Relaxed structures: P63/mmc Ti(0001) on R-3m Ca2AsI(0001)

9 cells of Ti(0001) on 4 of Ca2AsI(0001), with [1-210] along [1-210]; the film is strained by −0.5% and −0.5% in the plane and +0.4% along its normal. The learned potential PET-MAD placed the film on the substrate, for up to three pairs of terminations. DFT then relaxed up to 6 Å on each side of the interface, with the rest of the substrate held and the rest of the film rigid, and the same atoms of each slab alone.

The interface (As12Ca24I12Ti45), relaxed in r2SCAN+rVV10:
93
Lattice="-8.7439 0 0 4.372 -7.5725 0 0 0 46.08" pbc="T T F"
I 2.058 -6.387 6.734
I -0.128 -2.601 6.734
Ca 2.035 -3.876 8.747
Ca -0.151 -0.089 8.747
Ca 0.115 -7.511 8.939
Ca -2.071 -3.725 8.939
As -4.374 -5.052 10.167
As -6.56 -1.265 10.167
As -0.004 -5.055 10.426
As -2.19 -1.269 10.426
Ca -2.244 -6.346 11.692
Ca -4.43 -2.56 11.692
Ca 2.237 -6.284 11.775
Ca 0.051 -2.498 11.775
I -2.186 -3.786 13.984
I 2.186 -3.786 13.984
I -4.372 0 13.984
I 0 0 13.984
Ca -4.372 -5.048 16.243
Ca 0 -5.048 16.243
Ca -6.558 -1.262 16.243
Ca -2.186 -1.262 16.243
As -2.186 -6.31 17.686
As 2.186 -6.31 17.686
As -4.372 -2.524 17.686
As 0 -2.524 17.686
Ca -2.186 -3.786 19.129
Ca 2.186 -3.786 19.129
Ca -4.372 0 19.129
Ca 0 0 19.129
I -4.372 -5.048 21.387
I 0 -5.048 21.387
I -6.558 -1.262 21.387
I -2.186 -1.262 21.387
Ca -2.227 -6.334 23.573
Ca -4.427 -2.555 23.602
Ca 2.232 -6.251 23.67
Ca 0.072 -2.509 23.669
As -0.023 -7.547 24.964
As -2.176 -3.821 24.963
As -4.346 -7.556 25.094
As -6.531 -3.769 25.208
Ca -2.316 -1.342 26.299
Ca -0.088 -5.099 26.525
Ca -4.224 -4.994 26.604
Ca -6.435 -1.162 26.602
I 2.27 -6.49 28.196
I -0.098 -2.358 28.194
Ti -6.389 -3.673 30.027
Ti -1.978 -6.184 30.193
Ti -3.448 -3.656 30.243
Ti -1.989 -1.151 30.156
Ti -4.898 -1.146 30.243
Ti -4.752 -6.06 30.297
Ti -7.634 -1.068 30.304
Ti 0.732 -6.175 30.417
Ti -0.628 -3.838 30.409
Ti 2.401 -5.278 32.392
Ti -4.961 -2.854 32.386
Ti 0.993 -2.85 32.394
Ti -0.519 -0.287 32.4
Ti -3.341 -5.303 32.493
Ti -1.998 -2.729 32.465
Ti -3.36 -0.356 32.458
Ti -6.268 -0.223 32.496
Ti -0.569 -5.364 32.614
Ti -4.866 -6.174 34.808
Ti -1.951 -6.174 34.808
Ti 0.963 -6.174 34.808
Ti -6.323 -3.65 34.808
Ti -3.409 -3.65 34.808
Ti -0.494 -3.65 34.808
Ti -7.781 -1.126 34.808
Ti -4.866 -1.126 34.808
Ti -1.951 -1.126 34.808
Ti -3.412 -5.336 37.173
Ti -0.497 -5.336 37.173
Ti 2.418 -5.336 37.173
Ti -4.869 -2.812 37.173
Ti -1.954 -2.812 37.173
Ti 0.96 -2.812 37.173
Ti -6.326 -0.288 37.173
Ti -3.412 -0.288 37.173
Ti -0.497 -0.288 37.173
Ti -4.868 -6.18 39.351
Ti -1.953 -6.18 39.351
Ti 0.962 -6.18 39.351
Ti -6.325 -3.655 39.351
Ti -3.41 -3.655 39.351
Ti -0.496 -3.655 39.351
Ti -7.782 -1.131 39.351
Ti -4.867 -1.131 39.351
Ti -1.953 -1.131 39.351

The strained slab of P63/mmc Ti(0001) alone (Ti45), relaxed in r2SCAN+rVV10:
45
Lattice="-8.7439 0 0 4.372 -7.5725 0 0 0 22.4" pbc="T T F"
Ti -4.892 -6.16 6.675
Ti -1.979 -6.162 6.672
Ti 0.939 -6.161 6.675
Ti -6.349 -3.636 6.67
Ti -3.435 -3.638 6.675
Ti -0.518 -3.636 6.676
Ti -7.807 -1.114 6.675
Ti -4.892 -1.113 6.675
Ti -1.98 -1.113 6.668
Ti -3.42 -5.328 8.836
Ti -0.508 -5.328 8.835
Ti 2.408 -5.324 8.836
Ti -4.88 -2.804 8.835
Ti -1.964 -2.801 8.834
Ti 0.954 -2.804 8.837
Ti -6.336 -0.277 8.836
Ti -3.419 -0.279 8.836
Ti -0.509 -0.28 8.833
Ti -4.865 -6.177 11.203
Ti -1.95 -6.177 11.203
Ti 0.964 -6.177 11.203
Ti -6.322 -3.653 11.203
Ti -3.408 -3.653 11.203
Ti -0.493 -3.653 11.203
Ti -7.78 -1.129 11.203
Ti -4.865 -1.129 11.203
Ti -1.95 -1.129 11.203
Ti -3.411 -5.339 13.568
Ti -0.496 -5.339 13.568
Ti 2.419 -5.339 13.568
Ti -4.868 -2.815 13.568
Ti -1.954 -2.815 13.568
Ti 0.961 -2.815 13.568
Ti -6.325 -0.291 13.568
Ti -3.411 -0.291 13.568
Ti -0.496 -0.291 13.568
Ti -4.867 -6.183 15.746
Ti -1.952 -6.183 15.746
Ti 0.963 -6.183 15.746
Ti -6.324 -3.659 15.746
Ti -3.409 -3.659 15.746
Ti -0.495 -3.659 15.746
Ti -7.781 -1.135 15.746
Ti -4.867 -1.135 15.746
Ti -1.952 -1.135 15.746
